Relaxed structures: Fd-3m LaMg2(110) on Im-3m K(110)

3 cells of LaMg2(110) on 8 of K(110), with [1-1-2] along [001]; the film is strained by −1.1% and −1.1% in the plane and +0.9% along its normal. The learned potential PET-MAD placed the film on the substrate, for up to three pairs of terminations. DFT then relaxed up to 6 Å on each side of the interface, with the rest of the substrate held and the rest of the film rigid, and the same atoms of each slab alone.

The interface (32 K, 24 La and 48 Mg atoms), relaxed in r2SCAN+rVV10:
104
Lattice="6.1246 8.6614 0 -12.2491 8.6614 0 0 0 38.4" pbc="T T F"
K -3.061 2.164 7.098
K -9.186 6.495 7.098
K -4.592 6.495 7.098
K 0.001 6.495 7.098
K -10.717 10.825 7.098
K -6.123 10.825 7.098
K -1.53 10.825 7.098
K -7.654 15.156 7.098
K 0 0 10.842
K -6.125 4.331 10.842
K -1.531 4.331 10.842
K 3.062 4.331 10.842
K -7.656 8.661 10.842
K -3.062 8.661 10.842
K 1.531 8.661 10.842
K -4.593 12.992 10.842
K -4.558 6.712 14.519
K -3.153 14.989 14.526
K -3.037 2.362 14.551
K -0.029 6.508 14.563
K 4.567 6.539 14.562
K -10.803 10.685 14.552
K -6.227 10.781 14.61
K -1.491 10.918 14.6
K 2.848 4.217 18.097
K 1.67 8.865 18.104
K -5.489 4.96 18.295
K -8.391 8.113 18.306
K -1.114 4.406 18.525
K 5.632 8.683 18.515
K -2.566 9.256 18.59
K -5.183 12.492 18.594
Mg -3.522 2.826 20.735
Mg -5.573 8.636 20.696
Mg -10.352 10.281 20.734
Mg -2.178 13.136 20.696
Mg -0.184 7.265 20.774
Mg -7.567 14.505 20.771
Mg -0.812 2.224 22.126
Mg -3.874 10.886 22.107
Mg -1.87 5.095 22.199
Mg -2.872 7.98 22.186
La -0.263 10.524 22.224
La -7.487 11.248 22.225
Mg -4.878 13.792 22.184
Mg -5.879 16.676 22.198
La 1.794 4.774 22.27
La -5.455 5.461 22.313
La -8.418 7.65 22.317
La 2.707 8.335 22.272
Mg -3.375 2.921 23.77
Mg -0.307 7.278 23.784
Mg -5.41 8.726 23.761
Mg -10.498 10.19 23.769
Mg -2.339 13.046 23.761
Mg -7.441 14.493 23.783
La -0.364 4.013 25.31
La -3.317 6.204 25.323
La 4.867 9.097 25.308
La -2.407 9.797 25.302
La -5.34 11.975 25.302
La -4.431 15.568 25.322
Mg -6.937 6.556 25.38
Mg 2.251 6.555 25.362
Mg 1.224 9.44 25.364
Mg -7.951 9.453 25.356
Mg -8.973 12.333 25.363
Mg 0.203 12.319 25.356
Mg -3.365 2.946 26.901
Mg -0.298 7.276 26.902
Mg -5.407 8.721 26.901
Mg -10.506 10.163 26.902
Mg -2.34 13.05 26.902
Mg -7.448 14.495 26.901
Mg -0.812 2.227 28.392
Mg -1.833 5.112 28.392
Mg -2.853 8.001 28.392
Mg -3.874 10.887 28.392
Mg -4.895 13.775 28.392
Mg -5.916 16.661 28.392
La 1.681 4.734 28.496
La -5.352 5.494 28.493
La -8.527 7.621 28.496
La 2.814 8.381 28.493
La -0.36 10.508 28.496
La -7.394 11.268 28.493
Mg -3.301 2.966 30.021
Mg -0.366 7.257 30.023
Mg -5.343 8.74 30.021
Mg -10.573 10.144 30.023
Mg -2.407 13.031 30.023
Mg -7.384 14.514 30.021
La -0.258 4.056 31.295
La -3.412 6.173 31.299
La 4.755 9.06 31.299
La -2.3 9.83 31.295
La -5.453 11.947 31.299
La -4.341 15.604 31.295
Mg -6.942 6.56 31.388
Mg 2.251 6.56 31.387
Mg -7.957 9.447 31.387
Mg 1.224 9.447 31.388
Mg -8.983 12.335 31.388
Mg 0.209 12.334 31.387

The strained slab of Fd-3m LaMg2(110) alone (24 La and 48 Mg atoms), relaxed in r2SCAN+rVV10:
72
Lattice="6.1246 8.6614 0 -12.2491 8.6614 0 0 0 24" pbc="T T F"
Mg -3.511 2.916 6.607
Mg -0.151 7.312 6.608
Mg -5.554 8.69 6.607
Mg -10.36 10.199 6.607
Mg -2.194 13.087 6.608
Mg -7.595 14.464 6.607
Mg -0.811 2.227 8.078
Mg -1.831 5.114 8.076
Mg -2.852 8.002 8.077
Mg -3.873 10.888 8.076
Mg -4.894 13.775 8.078
Mg -5.914 16.663 8.076
La 1.809 4.739 8.207
La -5.471 5.489 8.206
La -8.4 7.627 8.207
La 2.695 8.377 8.207
La -0.233 10.514 8.205
La -7.514 11.264 8.206
Mg -3.373 2.946 9.689
Mg -0.289 7.284 9.689
Mg -5.414 8.72 9.689
Mg -10.497 10.171 9.689
Mg -2.331 13.058 9.689
Mg -7.455 14.494 9.689
La -0.362 4.029 11.197
La -3.298 6.201 11.198
La 4.868 9.088 11.196
La -2.404 9.803 11.197
La -5.339 11.975 11.198
La -4.445 15.577 11.198
Mg -6.934 6.558 11.278
Mg 2.253 6.558 11.27
Mg -7.955 9.445 11.27
Mg 1.231 9.446 11.278
Mg -8.976 12.333 11.279
Mg 0.211 12.333 11.27
Mg -3.362 2.949 12.813
Mg -0.295 7.279 12.814
Mg -5.404 8.724 12.813
Mg -10.503 10.166 12.814
Mg -2.336 13.053 12.814
Mg -7.445 14.498 12.813
Mg -0.809 2.23 14.304
Mg -1.83 5.115 14.304
Mg -2.85 8.004 14.304
Mg -3.871 10.89 14.304
Mg -4.892 13.778 14.304
Mg -5.913 16.664 14.304
La 1.684 4.737 14.408
La -5.349 5.497 14.406
La -8.524 7.624 14.408
La 2.817 8.384 14.406
La -0.357 10.511 14.408
La -7.391 11.271 14.406
Mg -3.298 2.969 15.934
Mg -0.363 7.26 15.935
Mg -5.34 8.743 15.934
Mg -10.57 10.147 15.935
Mg -2.404 13.034 15.935
Mg -7.381 14.518 15.934
La -0.255 4.059 17.208
La -3.408 6.176 17.211
La 4.758 9.063 17.211
La -2.297 9.833 17.208
La -5.45 11.95 17.211
La -4.338 15.607 17.208
Mg -6.939 6.563 17.3
Mg 2.254 6.563 17.299
Mg -7.954 9.45 17.299
Mg 1.228 9.45 17.3
Mg -8.98 12.338 17.3
Mg 0.212 12.337 17.299

The interface (32 K, 24 La and 48 Mg atoms), relaxed in r2SCAN+rVV10:
104
Lattice="6.1246 8.6614 0 -12.2491 8.6614 0 0 0 38.4" pbc="T T F"
K -3.061 2.164 6.663
K -9.186 6.495 6.663
K -4.592 6.495 6.663
K 0.001 6.495 6.663
K -10.717 10.825 6.663
K -6.123 10.825 6.663
K -1.53 10.825 6.663
K -7.654 15.156 6.663
K 0 0 10.407
K -6.125 4.331 10.407
K -1.531 4.331 10.407
K 3.062 4.331 10.407
K -7.656 8.661 10.407
K -3.062 8.661 10.407
K 1.531 8.661 10.407
K -4.593 12.992 10.407
K -10.574 10.578 13.75
K -0.077 6.335 13.903
K -1.19 10.715 13.901
K -5.802 10.905 13.986
K -2.939 15.059 14.125
K -4.546 6.65 14.284
K -7.625 14.933 14.397
K -2.79 2.25 14.867
K 1.203 3.624 17.492
K -7.857 9.66 17.49
K 1.84 7.629 17.589
K -0.11 12.962 17.621
K -2.79 9.476 17.771
K -4.436 13.197 17.891
K -2.082 5.614 18.346
K -5.943 17.136 18.255
Mg -6.072 7.428 19.648
Mg 1.979 10.525 19.631
Mg -8.134 13.369 19.555
Mg 1.255 5.272 21.014
Mg -8.932 8.15 21.002
Mg 0.172 8.173 21.026
Mg -0.845 11.032 21.041
Mg -9.916 11.054 20.99
Mg -1.864 13.935 21.047
La -6.321 10.684 21.149
La -1.312 2.711 21.312
La 3.747 7.803 21.271
La -4.443 4.874 21.369
La -3.409 8.51 21.44
La -5.451 14.349 21.453
Mg -1.322 5.968 22.647
Mg -11.524 8.894 22.649
Mg -6.441 7.459 22.71
Mg 1.737 10.314 22.704
Mg -3.365 11.777 22.672
Mg -8.458 13.203 22.675
La 0.765 3.475 24.215
La 1.69 7.048 24.187
La -1.283 9.236 24.215
La -8.526 9.964 24.175
La -0.361 12.854 24.195
La -3.333 15.021 24.213
Mg -2.852 3.826 24.293
Mg -3.88 6.699 24.319
Mg -4.92 9.621 24.297
Mg 4.29 9.592 24.281
Mg -5.929 12.47 24.284
Mg -6.962 15.393 24.31
Mg -1.323 5.996 25.83
Mg -6.422 7.438 25.831
Mg -11.531 8.883 25.83
Mg 1.744 10.325 25.831
Mg -3.365 11.77 25.83
Mg -8.464 13.213 25.831
La -1.317 2.756 27.359
La -4.416 4.905 27.442
Mg 1.249 5.276 27.35
La 3.75 7.793 27.442
Mg -8.959 8.163 27.35
Mg 0.223 8.173 27.351
La -3.359 8.53 27.359
La -6.458 10.68 27.442
Mg -0.793 11.05 27.35
Mg -9.984 11.06 27.351
Mg -1.818 13.947 27.351
La -5.4 14.304 27.359
Mg -1.254 6.016 28.878
Mg -11.462 8.903 28.878
Mg -3.296 11.79 28.878
Mg -6.429 7.44 28.983
Mg 1.737 10.328 28.983
Mg -8.471 13.215 28.983
La 1.782 7.103 30.323
La -8.426 9.99 30.323
La -0.26 12.877 30.323
La 0.759 3.48 30.406
Mg -2.778 3.863 30.419
Mg -3.796 6.747 30.413
La -1.282 9.255 30.406
Mg -4.82 9.637 30.419
Mg 4.37 9.634 30.413
Mg -5.837 12.521 30.413
La -3.324 15.029 30.406
Mg -6.862 15.411 30.419
Mg -1.122 6.069 31.875
Mg -11.33 8.956 31.875
Mg -3.164 11.843 31.875

The strained slab of Fd-3m LaMg2(110) alone (24 La and 48 Mg atoms), relaxed in r2SCAN+rVV10:
72
Lattice="6.1246 8.6614 0 -12.2491 8.6614 0 0 0 25.6" pbc="T T F"
Mg -6.318 7.451 6.679
Mg 1.848 10.338 6.679
Mg -8.359 13.225 6.679
La -4.304 4.912 8.118
Mg 1.243 5.273 8.123
La 3.862 7.799 8.117
Mg -8.965 8.16 8.123
Mg 0.223 8.15 8.117
La -6.345 10.686 8.116
Mg -9.984 11.037 8.117
Mg -0.799 11.047 8.123
Mg -1.819 13.925 8.117
La -1.371 2.739 8.265
La -3.413 8.514 8.265
La -5.455 14.288 8.265
Mg -1.329 5.983 9.639
Mg -11.536 8.87 9.639
Mg -3.37 11.757 9.639
Mg -6.393 7.446 9.707
Mg 1.773 10.333 9.707
Mg -8.434 13.22 9.707
La 0.728 3.447 11.183
Mg -2.857 3.833 11.237
Mg -3.873 6.697 11.229
La 1.706 7.085 11.188
La -1.314 9.221 11.183
Mg -4.899 9.608 11.237
Mg 4.293 9.584 11.229
La -8.502 9.972 11.188
Mg -5.914 12.471 11.229
La -0.336 12.859 11.187
La -3.356 14.996 11.183
Mg -6.94 15.382 11.237
Mg -1.337 5.982 12.802
Mg -6.436 7.424 12.802
Mg -11.545 8.869 12.802
Mg 1.73 10.312 12.802
Mg -3.379 11.757 12.802
Mg -8.478 13.199 12.802
La -1.331 2.742 14.331
Mg 1.235 5.262 14.322
Mg -8.973 8.149 14.322
Mg 0.209 8.159 14.323
La -3.373 8.516 14.331
Mg -9.998 11.046 14.323
Mg -0.807 11.036 14.322
Mg -1.832 13.933 14.323
La -5.414 14.29 14.331
La -4.43 4.892 14.413
La 3.736 7.779 14.413
La -6.472 10.666 14.413
Mg -1.268 6.002 15.85
Mg -11.476 8.889 15.85
Mg -3.31 11.777 15.85
Mg -6.443 7.426 15.954
Mg 1.723 10.314 15.954
Mg -8.485 13.201 15.954
La 1.768 7.089 17.294
La -8.44 9.976 17.294
La -0.274 12.863 17.294
La 0.745 3.466 17.377
Mg -2.792 3.849 17.39
Mg -3.809 6.733 17.384
La -1.297 9.241 17.377
Mg -4.834 9.623 17.39
Mg 4.356 9.62 17.384
Mg -5.851 12.508 17.384
La -3.338 15.015 17.377
Mg -6.876 15.397 17.39
Mg -1.136 6.055 18.847
Mg -11.344 8.942 18.847
Mg -3.178 11.829 18.847

The interface (32 K, 24 La and 48 Mg atoms), relaxed in r2SCAN+rVV10:
104
Lattice="6.1246 8.6614 0 -12.2491 8.6614 0 0 0 38.4" pbc="T T F"
K -3.061 2.164 6.767
K -9.186 6.495 6.767
K -4.592 6.495 6.767
K 0.001 6.495 6.767
K -10.717 10.825 6.767
K -6.123 10.825 6.767
K -1.53 10.825 6.767
K -7.654 15.156 6.767
K 0 0 10.511
K -6.125 4.331 10.511
K -1.531 4.331 10.511
K 3.062 4.331 10.511
K -7.656 8.661 10.511
K -3.062 8.661 10.511
K 1.531 8.661 10.511
K -4.593 12.992 10.511
K -1.648 10.791 13.998
K -4.676 6.472 14.112
K 0.042 6.551 14.086
K -3.065 2.192 14.156
K 1.522 2.206 14.33
K -6.233 10.78 14.343
K -3.187 15.125 14.285
K 4.585 6.521 14.37
K -0.256 12.823 17.572
K -1.601 4.641 17.71
K -2.983 8.426 17.664
K 1.307 9.113 17.812
K -7.647 8.249 18.13
K -4.624 12.484 18.145
K -0.165 0.291 18.153
K 2.891 4.712 18.163
Mg -1.81 11.383 20.835
Mg 1.181 2.713 20.908
Mg 0.185 5.611 20.905
Mg -0.832 8.482 20.91
Mg -2.794 14.308 20.888
Mg -10.003 8.508 21.011
La -5.372 5.296 21.14
La -2.369 3.028 21.159
La 2.755 8.041 21.236
La -4.387 8.946 21.22
La -7.489 11.018 21.188
La -6.393 14.68 21.196
Mg 0.727 10.666 22.444
Mg -0.337 0.553 22.497
Mg 2.774 4.876 22.485
Mg -2.367 6.324 22.459
Mg -7.415 7.795 22.483
Mg -4.396 12.133 22.461
La -0.314 3.813 23.987
La 0.711 7.444 24.011
La -2.345 9.564 24
La -9.489 10.314 24.022
La -1.319 13.189 23.972
La -4.382 15.349 24.021
Mg -3.883 4.169 24.087
Mg 4.289 7.049 24.129
Mg -4.894 7.058 24.1
Mg 3.259 9.944 24.108
Mg -5.916 9.958 24.118
Mg -6.936 12.835 24.108
Mg -0.298 0.572 25.631
Mg 2.742 4.887 25.626
Mg -2.338 6.337 25.622
Mg -7.456 7.77 25.627
Mg 0.7 10.668 25.619
Mg -4.37 12.117 25.62
Mg 1.224 2.727 27.194
La -2.354 3.088 27.208
La -5.404 5.258 27.21
Mg 0.207 5.616 27.193
La 2.762 8.145 27.21
Mg -10.001 8.503 27.193
Mg -0.817 8.501 27.194
La -4.396 8.863 27.208
La -7.445 11.032 27.21
Mg -1.835 11.39 27.193
Mg -2.859 14.275 27.194
La -6.437 14.637 27.208
Mg -0.286 0.563 28.739
Mg 2.737 4.884 28.738
Mg -2.328 6.337 28.739
Mg -7.471 7.771 28.738
Mg 0.695 10.658 28.738
Mg -4.37 12.112 28.739
La -0.284 3.814 30.268
Mg -3.884 4.169 30.286
Mg -4.901 7.057 30.286
Mg 4.282 7.056 30.286
La 0.687 7.413 30.267
La -2.326 9.588 30.268
Mg -5.925 9.944 30.286
Mg 3.265 9.944 30.286
La -9.52 10.3 30.267
Mg -6.943 12.831 30.286
La -1.354 13.188 30.267
La -4.367 15.362 30.268
Mg -0.191 0.598 31.76
Mg 2.632 4.843 31.761
Mg -2.232 6.373 31.76
Mg -7.575 7.73 31.761
Mg 0.591 10.617 31.761
Mg -4.274 12.147 31.76

The strained slab of Fd-3m LaMg2(110) alone (24 La and 48 Mg atoms), relaxed in r2SCAN+rVV10:
72
Lattice="6.1246 8.6614 0 -12.2491 8.6614 0 0 0 24" pbc="T T F"
Mg 1.213 2.727 6.606
Mg 0.192 5.614 6.615
Mg -10.014 8.501 6.616
Mg -0.829 8.502 6.606
Mg -1.849 11.389 6.617
Mg -2.869 14.276 6.606
La -2.295 3.128 6.741
La -5.487 5.213 6.741
La 2.678 8.101 6.74
La -4.335 8.904 6.741
La -7.528 10.989 6.741
La -6.377 14.677 6.741
Mg -0.37 0.551 8.041
Mg 2.797 4.903 8.04
Mg -2.411 6.326 8.041
Mg -7.41 7.79 8.041
Mg 0.755 10.677 8.041
Mg -4.452 12.101 8.042
La -0.33 3.811 9.603
La 0.718 7.42 9.603
La -2.372 9.585 9.603
La -9.49 10.306 9.601
La -1.322 13.194 9.604
La -4.414 15.36 9.603
Mg -3.889 4.172 9.661
Mg -4.909 7.059 9.66
Mg 4.277 7.059 9.661
Mg -5.931 9.946 9.662
Mg 3.257 9.946 9.66
Mg -6.951 12.833 9.66
Mg -0.307 0.57 11.185
Mg 2.738 4.888 11.185
Mg -2.348 6.344 11.185
Mg -7.469 7.775 11.184
Mg 0.697 10.662 11.184
Mg -4.39 12.119 11.184
Mg 1.216 2.728 12.74
Mg 0.198 5.617 12.738
Mg -10.009 8.505 12.738
Mg -0.826 8.503 12.74
Mg -1.843 11.392 12.738
Mg -2.867 14.277 12.74
La -2.363 3.09 12.754
La -5.412 5.259 12.755
La 2.754 8.146 12.755
La -4.404 8.864 12.754
La -7.454 11.034 12.755
La -6.446 14.639 12.754
Mg -0.295 0.565 14.285
Mg 2.728 4.886 14.284
Mg -2.337 6.339 14.285
Mg -7.479 7.773 14.284
Mg 0.687 10.66 14.284
Mg -4.378 12.114 14.285
La -0.293 3.816 15.814
Mg -3.893 4.171 15.832
Mg -4.91 7.059 15.832
Mg 4.274 7.058 15.832
La 0.679 7.415 15.812
La -2.335 9.59 15.814
Mg -5.934 9.945 15.832
Mg 3.256 9.946 15.832
La -9.529 10.302 15.812
Mg -6.952 12.833 15.832
La -1.363 13.19 15.812
La -4.376 15.364 15.814
Mg -0.199 0.6 17.306
Mg 2.623 4.845 17.307
Mg -2.241 6.375 17.306
Mg -7.584 7.732 17.307
Mg 0.582 10.619 17.307
Mg -4.282 12.149 17.306
